Relaxed surfaces of Cd4Te3Se (P-43m)

Miller indices refer to the conventional cell with roughly a = 6.5 Å. A slab's termination, or an adsorbate's site, needn't be the most stable one. Unless it was free, the lattice is the bulk crystal's, which may come from another functional.

A (210) slab (32 Cd, 8 Se and 24 Te atoms), relaxed in r2SCAN+rVV10:
64
Lattice="12.8272 0 0 0 14.3412 0 0 0 25.853" pbc="T T F"
Te 3.052 1.214 6.875
Se 12.347 8.251 7.193
Cd 2.117 3.27 8.299
Te 9.808 5.738 8.294
Cd 11.877 10.42 8.345
Te 3.381 5.733 8.356
Te 0.261 12.898 8.381
Te 6.656 13.109 8.366
Cd 1.329 7.532 8.797
Cd 4.746 0.827 8.935
Cd 4.563 11.656 9.064
Cd 7.861 4.158 9.193
Cd 11.783 0.514 9.752
Cd 8.581 7.676 9.838
Se 0.042 2.901 10.034
Te 2.9 9.869 10.126
Te 9.584 10.213 10.071
Se 6.079 2.818 10.315
Cd 11.316 5.018 10.641
Cd 4.552 5.079 10.768
Cd 7.784 12.296 10.807
Cd 1.383 12.2 10.877
Te 9.592 0.076 11.432
Te 0.009 7.262 11.386
Te 3.238 14.312 11.371
Te 6.383 7.175 11.498
Cd 1.551 2.128 12.102
Cd 7.844 2.175 12.247
Cd 4.743 9.405 12.217
Cd 11.175 9.4 12.256
Te 9.559 4.339 12.786
Se 6.307 11.468 12.868
Se 12.72 11.478 12.985
Te 3.146 4.266 13.067
Cd 1.43 6.43 13.606
Cd 4.762 13.546 13.597
Cd 11.157 13.541 13.636
Cd 7.964 6.476 13.751
Te 12.796 1.43 14.355
Te 3.178 8.529 14.421
Te 6.423 1.343 14.467
Te 9.652 8.634 14.482
Cd 1.371 10.65 15.046
Cd 7.797 10.746 14.976
Cd 10.965 3.526 15.085
Cd 4.902 3.587 15.212
Se 12.493 5.787 15.538
Te 9.313 13.077 15.727
Se 6.455 5.704 15.819
Te 3.17 12.733 15.782
Cd 2.168 0.929 16.015
Cd 5.369 8.091 16.101
Cd 1.447 4.446 16.66
Cd 10.976 11.29 16.789
Cd 11.159 7.777 16.918
Cd 7.743 1.072 17.055
Te 9.794 2.871 17.497
Te 0.242 9.837 17.487
Te 6.674 10.048 17.472
Cd 5.464 12.526 17.508
Te 3.394 2.867 17.559
Cd 8.531 5.334 17.554
Se 5.933 0.354 18.66
Te 9.466 7.39 18.978

A (331) slab (28 Cd, 7 Se and 21 Te atoms), relaxed in r2SCAN+rVV10 with the first 24 atoms held:
56
Lattice="9.0702 0 0 4.5351 19.768 0 0 0 23.6696" pbc="T T F"
Cd 9.07 13.488 10.133
Cd 2.35 3.698 10.24
Cd 6.72 3.698 10.24
Cd 4.535 13.45 10.293
Se 4.535 5.202 10.594
Te 9.07 5.202 10.594
Te 6.803 15.086 10.594
Te 11.338 15.086 10.594
Cd 9.07 19.73 11.604
Cd 2.35 9.941 11.711
Cd 6.72 9.941 11.711
Cd 4.535 19.692 11.764
Te 2.268 1.561 12.065
Te 6.803 1.561 12.065
Se 4.535 11.445 12.065
Te 9.07 11.445 12.065
Cd 4.535 6.205 13.076
Cd 9.07 6.167 13.236
Cd 6.72 16.183 13.182
Cd 11.42 16.183 13.182
Te 2.268 7.803 13.537
Te 6.803 7.803 13.537
Se 4.535 17.687 13.537
Te 9.07 17.687 13.537
Te 2.347 3.031 7.46
Te 6.723 3.031 7.46
Se 9.07 12.828 7.548
Te 4.535 12.984 7.46
Cd 6.848 11.585 7.892
Cd 11.293 11.585 7.892
Cd 4.535 1.474 8.011
Cd 9.07 1.739 7.97
Te 2.318 8.985 8.907
Te 6.752 8.985 8.907
Te 4.535 18.873 8.911
Se 9.07 18.808 8.983
Cd 6.866 17.457 9.3
Cd 11.274 17.457 9.3
Cd 4.535 7.413 9.37
Cd 9.07 7.623 9.426
Cd 4.535 12.636 14.65
Cd 2.204 2.853 14.789
Cd 6.866 2.853 14.789
Cd 9.07 12.758 14.757
Se 9.07 4.258 14.964
Te 4.535 4.356 15.11
Te 6.754 14.243 15.135
Te 11.386 14.243 15.135
Cd 6.858 9.664 15.644
Cd 11.283 9.664 15.644
Cd 4.535 19.372 15.556
Cd 9.07 19.553 15.632
Se 9.07 10.682 16.439
Te 2.212 0.744 16.683
Te 6.859 0.744 16.683
Te 4.535 10.651 16.69

A (110) slab (24 Cd, 6 Se and 18 Te atoms), relaxed in r2SCAN+rVV10:
48
Lattice="9.0702 0 0 0 12.8272 0 0 0 28.1499" pbc="T T F"
Te 2.347 9.578 7.029
Te 6.723 9.578 7.029
Cd 0 10.616 7.911
Cd 4.535 10.861 8.042
Te 0 6.25 9.199
Se 4.535 6.382 9.324
Cd 2.328 7.814 9.281
Cd 6.742 7.814 9.281
Te 0 0.123 9.509
Se 4.535 0.068 9.723
Cd 2.347 1.377 10.277
Cd 6.724 1.377 10.277
Cd 4.535 5.196 11.586
Te 2.219 9.642 11.606
Te 6.851 9.642 11.606
Cd 0 5.213 11.721
Cd 4.535 11.178 11.927
Te 2.271 3.475 11.988
Te 6.799 3.475 11.988
Cd 0 11.346 11.963
Cd 2.173 8.119 13.947
Cd 6.897 8.119 13.947
Se 0 0.133 14.084
Te 4.535 0.141 14.082
Se 0 6.547 14.066
Te 4.535 6.554 14.068
Cd 2.173 1.705 14.203
Cd 6.897 1.705 14.203
Cd 4.535 4.765 16.223
Cd 0 4.932 16.187
Te 2.271 9.889 16.162
Te 6.799 9.889 16.162
Cd 0 11.627 16.429
Te 2.219 3.228 16.544
Te 6.851 3.228 16.544
Cd 4.535 11.609 16.564
Cd 2.347 7.79 17.873
Cd 6.724 7.79 17.873
Se 4.535 6.481 18.427
Te 0 6.536 18.641
Se 4.535 12.795 18.825
Cd 2.328 1.4 18.869
Cd 6.742 1.4 18.869
Te 0 12.663 18.951
Cd 4.535 4.447 20.108
Cd 0 4.202 20.238
Te 2.347 3.164 21.121
Te 6.723 3.164 21.121
